Relaxed surfaces of Ca9In3O2 (P-3m1)

Miller indices refer to the conventional cell with roughly a = 7.0 Å, c = 8.6 Å. A slab's termination, or an adsorbate's site, needn't be the most stable one. Unless it was free, the lattice is the bulk crystal's, which may come from another functional.

A (10-10) slab (18 Ca, 6 In and 4 O atoms, net moment 1.4 μB), relaxed in r2SCAN:
28
Lattice="6.9727 0 0 0 8.563 0 0 0 27.097" pbc="T T F"
Ca 1.028 8.344 7.5
Ca 3.845 2.14 8.289
In 0.222 2.663 8.551
O 0.068 6.963 8.802
Ca 5.192 5.844 8.891
Ca 1.528 5.508 9.594
In 3.38 8.297 10.434
Ca 6.805 8.368 10.594
Ca 5.529 2.909 11.451
Ca 1.872 2.508 11.555
O 0.019 1.361 12.562
Ca 3.612 5.782 12.599
In 0.093 5.613 12.676
Ca 5.088 0.17 13.508
Ca 1.601 8.393 13.589
In 3.579 2.95 14.421
Ca 0.126 2.781 14.498
O 3.505 7.202 14.535
Ca 5.358 6.055 15.543
Ca 2.042 5.654 15.646
Ca 3.318 0.195 16.503
In 6.866 0.266 16.663
Ca 5.015 3.055 17.503
Ca 1.706 2.719 18.206
O 3.555 1.6 18.295
In 3.708 5.9 18.546
Ca 0.359 6.423 18.808
Ca 4.515 0.22 19.597

A (10-10) slab (18 Ca, 6 In and 4 O atoms, net moment 1 μB), relaxed in r2SCAN with the first 9 atoms held:
28
Lattice="6.9727 0 0 0 8.563 0 0 0 26.051" pbc="T T F"
Ca 3.486 2.764 11.456
In 0 2.884 11.536
O 0 7.16 11.536
Ca 1.675 5.799 12.502
Ca 5.298 5.799 12.502
Ca 0 0 13.549
In 3.486 0 13.549
Ca 1.675 2.764 14.595
Ca 5.298 2.764 14.595
Ca 3.486 8.277 7.733
In 0 0.389 7.833
Ca 1.821 2.863 8.597
Ca 5.151 2.863 8.597
Ca 0 5.992 9.437
O 3.486 1.431 9.518
In 3.486 5.625 9.623
Ca 1.761 0.037 10.628
Ca 5.212 0.037 10.628
Ca 3.486 5.806 15.492
O 0 1.402 15.606
In 0 5.691 15.567
Ca 1.826 0.003 16.538
Ca 5.146 0.003 16.538
O 3.486 7.018 17.406
In 3.486 2.96 17.467
Ca 0 2.751 17.583
Ca 1.837 5.738 18.363
Ca 5.136 5.738 18.363

A (0001) slab (18 Ca, 6 In and 4 O atoms, net moment 2.7 μB), relaxed in r2SCAN:
28
Lattice="6.9727 0 0 -3.4863 6.0385 0 0 0 29.3501" pbc="T T F"
Ca 1.766 1.02 7.648
Ca 5.207 1.02 7.648
In 0 4.026 7.613
Ca 3.486 3.999 7.648
O 3.486 2.013 8.915
In 0 0 10.377
Ca 3.486 0.001 10.405
Ca 1.744 3.019 10.405
Ca 5.229 3.019 10.405
O 0 4.026 11.809
Ca 0 2.092 13.166
Ca -1.674 4.992 13.166
Ca 1.674 4.992 13.166
In 3.486 2.013 13.267
In 0 4.026 16.083
Ca 1.812 1.046 16.184
Ca 5.161 1.046 16.184
Ca 3.486 3.946 16.184
O 3.486 2.013 17.541
Ca -1.743 3.02 18.945
Ca 1.743 3.02 18.945
Ca 0 6.038 18.945
In 0 0 18.973
O 0 4.026 20.435
Ca 0 2.039 21.702
In 3.486 2.013 21.737
Ca -1.72 5.019 21.702
Ca 1.72 5.019 21.702

A (10-11) slab (27 Ca, 9 In and 6 O atoms, net moment 3.3 μB), relaxed in r2SCAN with the first 14 atoms held:
42
Lattice="6.9727 0 0 3.4863 10.478 0 0 0 27.4942" pbc="T T F"
Ca 5.161 8.654 12.445
Ca 8.785 8.654 12.445
Ca 1.675 1.862 12.485
Ca 5.298 1.862 12.485
O 6.973 3.532 12.479
Ca 5.23 5.258 12.465
Ca 8.716 5.258 12.465
O 3.486 6.984 12.451
Ca 3.486 6.982 14.815
In 0 0.002 14.915
In 3.486 3.518 14.932
Ca 6.973 3.518 14.932
In 6.973 7.035 14.949
Ca 3.486 0.054 15.049
Ca 1.818 1.628 7.647
Ca 5.154 1.628 7.647
Ca 1.826 5.397 7.654
Ca 5.147 5.397 7.654
Ca 5.218 8.742 7.725
Ca 8.727 8.742 7.725
O 6.973 10.467 7.747
O 3.486 7.03 7.755
In 3.486 3.491 9.941
Ca 3.486 0.004 10.01
In 6.973 0.039 10.048
In 6.973 7.004 10.016
Ca 6.973 3.543 10.111
Ca 3.486 6.981 10.077
Ca 1.734 1.788 17.345
Ca 5.238 1.788 17.345
O 3.486 0.059 17.394
O 6.973 3.491 17.372
Ca 5.302 5.157 17.353
Ca 8.643 5.157 17.353
Ca 5.298 8.846 17.375
Ca 8.648 8.846 17.375
In 6.973 7.003 19.537
In 3.486 3.584 19.586
In 3.486 10.45 19.551
Ca 3.486 0.094 19.853
Ca 6.973 3.467 19.867
Ca 3.486 7 20.171

A (11-20) slab (27 Ca, 9 In and 6 O atoms, net moment 3.4 μB), relaxed in r2SCAN:
42
Lattice="8.563 0 0 0 12.077 0 0 0 25.6164" pbc="T T F"
Ca 6.649 10.358 7.663
Ca 3.167 6.683 7.892
Ca 0.384 2.926 7.963
Ca 2.449 9.914 8.982
Ca 5.767 2.285 9.136
Ca 8.475 6.217 9.117
O 1.606 7.834 9.197
O 7.343 3.969 9.33
In 8.406 0.108 9.426
In 2.845 4.039 9.538
In 5.509 8.17 9.498
Ca 5.762 5.111 10.753
Ca 8.383 9.18 11.042
Ca 2.593 1.09 11.056
Ca 2.634 7.166 11.075
Ca 5.597 11.119 11.124
Ca 8.474 3.169 11.168
Ca 8.406 0.096 12.808
O 1.319 2.058 12.808
In 5.566 2.08 12.808
Ca 2.803 3.949 12.808
In 8.439 6.17 12.808
Ca 5.688 8.185 12.808
In 2.71 10.157 12.808
O 7.008 10.158 12.808
Ca 8.474 3.169 14.448
Ca 2.634 7.166 14.542
Ca 5.597 11.119 14.492
Ca 2.593 1.09 14.56
Ca 8.383 9.18 14.575
Ca 5.762 5.111 14.863
In 2.845 4.039 16.078
In 5.509 8.17 16.118
In 8.406 0.108 16.191
O 7.343 3.969 16.286
O 1.606 7.834 16.42
Ca 5.767 2.285 16.481
Ca 8.475 6.217 16.499
Ca 2.449 9.914 16.635
Ca 0.384 2.926 17.653
Ca 3.167 6.683 17.724
Ca 6.649 10.358 17.954

A (01-11) slab (27 Ca, 9 In and 6 O atoms, net moment 4.3 μB), relaxed in r2SCAN:
42
Lattice="6.9727 0 0 -3.4863 10.478 0 0 0 29.8247" pbc="T T F"
Ca 2.142 1.699 7.935
Ca 3.415 9.575 8.203
In -0.192 9.144 8.484
O 0.216 1.151 9.199
Ca -1.737 6.35 9.221
Ca 1.679 6.364 9.269
In 3.441 3.646 10.023
Ca 0.008 3.394 10.091
Ca 5.116 0.747 10.351
O -0.032 5.769 10.766
Ca 1.495 0.464 10.944
Ca 0.021 8.004 11.635
In 3.453 8.107 11.558
Ca 5.185 5.244 12.405
Ca 1.692 5.201 12.524
In 0 2.293 13.297
Ca 3.49 2.418 13.252
O 3.494 4.654 14.082
Ca 1.923 9.894 14.051
Ca -1.709 9.802 14.291
In 0.027 6.96 14.912
Ca 3.481 6.96 14.912
Ca 5.264 4.118 15.534
O 3.494 9.266 15.743
Ca 1.923 4.026 15.774
In 3.486 1.149 16.528
Ca 0.004 1.024 16.573
Ca 1.692 8.719 17.3
Ca -1.787 8.676 17.419
Ca 0.021 5.916 18.19
In 3.453 5.813 18.267
Ca 4.982 2.978 18.88
O -0.032 8.151 19.059
Ca 1.629 2.695 19.474
Ca 3.494 0.048 19.734
In 3.441 10.274 19.802
O 3.702 2.291 20.625
Ca -1.737 7.571 20.603
Ca 1.679 7.556 20.555
In -0.192 4.776 21.34
Ca 3.415 4.345 21.622
Ca 5.628 1.743 21.89

A (10-12) slab (54 Ca, 18 In and 12 O atoms, net moment 10.7 μB), relaxed in r2SCAN:
84
Lattice="6.9727 0 0 0 29.6095 0 0 0 25.498" pbc="T T F"
Ca 3.486 0.23 7.638
In 0 0.111 7.906
Ca 1.628 9.033 8.332
Ca 5.345 9.033 8.332
Ca 1.637 23.916 8.273
Ca 5.335 23.916 8.273
Ca 0 3.508 8.429
Ca 0 18.702 8.424
O 0 25.414 8.819
O 0 10.557 8.948
In 3.486 18.026 8.985
In 3.486 3.164 9.101
Ca 1.682 27.134 9.129
Ca 5.291 27.134 9.129
Ca 1.737 12.174 9.549
Ca 5.236 12.174 9.549
Ca 3.486 21.252 9.806
O 3.486 28.754 9.763
Ca 3.486 6.393 9.867
In 0 6.558 9.89
In 0 21.513 9.893
O 3.486 13.769 10.021
Ca 1.859 15.472 10.216
Ca 5.114 15.472 10.216
Ca 1.786 0.72 10.544
Ca 5.186 0.72 10.544
In 3.486 24.666 10.889
In 3.486 9.778 10.995
Ca 0 24.761 11.05
Ca 0 9.74 11.138
Ca 1.78 19.015 11.635
Ca 5.193 19.015 11.635
Ca 1.763 4.214 11.673
Ca 5.21 4.214 11.673
Ca 3.486 27.843 11.912
O 3.486 20.623 12.106
O 3.486 5.754 12.182
In 0 13.143 12.25
Ca 3.486 13.295 12.241
In 0 27.987 12.159
Ca 1.736 22.269 12.69
Ca 5.236 22.269 12.69
Ca 1.75 7.368 12.808
Ca 5.223 7.368 12.808
In 3.486 16.494 13.248
In 3.486 1.65 13.339
Ca 0 16.341 13.257
O 0 23.882 13.316
O 0 9.014 13.392
Ca 0 1.794 13.586
Ca 1.723 25.422 13.825
Ca 5.249 25.422 13.825
Ca 1.706 10.621 13.864
Ca 5.266 10.621 13.864
Ca 3.486 4.875 14.448
Ca 3.486 19.896 14.36
In 0 19.859 14.503
In 0 4.97 14.609
Ca 1.7 28.916 14.954
Ca 5.273 28.916 14.954
Ca 1.627 14.164 15.282
Ca 5.345 14.164 15.282
O 0 15.867 15.477
In 3.486 8.124 15.605
In 3.486 23.079 15.608
Ca 0 23.243 15.631
O 0 0.883 15.735
Ca 0 8.384 15.692
Ca 1.75 17.462 15.949
Ca 5.223 17.462 15.949
Ca 1.805 2.503 16.369
Ca 5.168 2.503 16.369
In 0 26.472 16.397
In 0 11.61 16.513
O 3.486 19.079 16.55
O 3.486 4.223 16.679
Ca 3.486 10.934 17.074
Ca 3.486 26.128 17.069
Ca 1.849 5.72 17.225
Ca 5.124 5.72 17.225
Ca 1.859 20.603 17.166
Ca 5.114 20.603 17.166
In 3.486 29.525 17.592
Ca 0 29.406 17.86

A (20-21) slab (36 Ca, 12 In and 8 O atoms, net moment 1.8 μB), relaxed in r2SCAN:
56
Lattice="6.9727 0 0 3.4863 18.1595 0 0 0 25.6705" pbc="T T F"
Ca 3.486 0.968 7.39
In 6.973 1.329 7.94
Ca 5.142 10.43 7.92
Ca 8.804 10.43 7.92
O 3.486 8.86 8.334
Ca 3.486 16.063 8.601
Ca 1.725 7.157 8.672
Ca 5.248 7.157 8.672
In 6.973 16.349 8.909
O 6.973 5.59 9.186
Ca 1.615 3.889 9.39
Ca 5.358 3.889 9.39
Ca 6.973 13.186 9.385
In 3.486 12.804 9.576
In 6.973 9.459 10.526
Ca 1.657 0.299 10.598
Ca 5.316 0.299 10.598
Ca 3.486 9.292 10.574
O 3.486 16.792 11.033
In 3.486 6.065 11.353
Ca 6.973 6.108 11.441
Ca 5.211 15.176 11.509
Ca 8.735 15.176 11.509
O 6.973 13.529 11.83
Ca 5.339 11.899 12.205
Ca 8.606 11.899 12.205
In 6.973 2.705 12.29
Ca 3.486 2.831 12.358
Ca 3.486 17.38 13.313
In 6.973 17.506 13.38
Ca 1.633 8.313 13.465
Ca 5.339 8.313 13.465
O 6.973 6.683 13.84
Ca 1.762 5.035 14.162
Ca 5.211 5.035 14.162
Ca 6.973 14.103 14.229
In 3.486 14.146 14.318
O 3.486 3.419 14.637
Ca 1.83 1.752 15.073
Ca 5.143 1.752 15.073
In 6.973 10.753 15.145
Ca 3.486 10.919 15.097
In 3.486 7.407 16.095
Ca 6.973 7.025 16.286
Ca 5.358 16.322 16.28
Ca 8.587 16.322 16.28
O 6.973 14.621 16.485
In 6.973 3.862 16.761
Ca 5.248 13.054 16.999
Ca 8.698 13.054 16.999
Ca 3.486 4.148 17.07
O 3.486 11.352 17.336
In 3.486 0.723 17.73
Ca 5.142 9.781 17.75
Ca 8.804 9.781 17.75
Ca 6.973 1.084 18.281

A (10-13) slab (36 Ca, 12 In and 8 O atoms, net moment 3.6 μB), relaxed in r2SCAN:
56
Lattice="6.9727 0 0 3.4863 20.0374 0 0 0 25.3423" pbc="T T F"
Ca 5.797 17.219 7.587
Ca 6.993 3.72 7.775
In 3.552 2.889 8.23
O 6.897 18.788 8.539
Ca 8.711 20.018 8.536
Ca 5.282 8.849 8.595
Ca 1.586 8.857 8.593
Ca 3.319 14.677 8.877
In 6.877 14.54 9.01
Ca 1.921 0.249 9.24
O 6.905 10.205 9.434
Ca 3.459 5.946 9.624
In 6.942 6.206 9.743
Ca 5.197 11.835 10.063
Ca 8.549 11.824 10.092
Ca 7.242 17.646 10.43
In 3.634 17.65 10.456
O 3.431 13.36 10.931
Ca 5.124 3.363 10.965
Ca 1.726 3.485 11.011
In 3.424 9.146 11.366
Ca 6.912 9.123 11.492
O 3.452 4.894 11.779
Ca 5.163 14.799 11.802
Ca 8.771 14.765 11.815
In 3.452 0.624 12.199
Ca 6.895 0.597 12.315
Ca 5.213 6.346 12.657
Ca 1.726 6.432 12.685
Ca 3.409 12.182 13.027
In 6.938 12.154 13.143
Ca 5.163 18.017 13.54
Ca 8.771 18.051 13.527
O 6.938 7.884 13.563
Ca 3.426 3.655 13.85
In 6.91 3.632 13.976
Ca 5.213 9.293 14.332
Ca 8.61 9.415 14.377
O 3.431 19.456 14.411
In 3.634 15.165 14.886
Ca 7.242 15.17 14.912
Ca 1.71 0.943 15.279
Ca 5.062 0.955 15.25
In 3.455 6.572 15.599
Ca 6.945 6.832 15.718
O 3.419 2.573 15.908
Ca 5.408 12.53 16.103
In 6.877 18.276 16.332
Ca 3.319 18.139 16.465
Ca 1.795 3.929 16.747
Ca 5.072 3.921 16.749
Ca 8.711 12.797 16.806
O 6.897 14.028 16.803
In 7.038 9.889 17.113
Ca 3.506 9.058 17.568
Ca 5.797 15.597 17.755
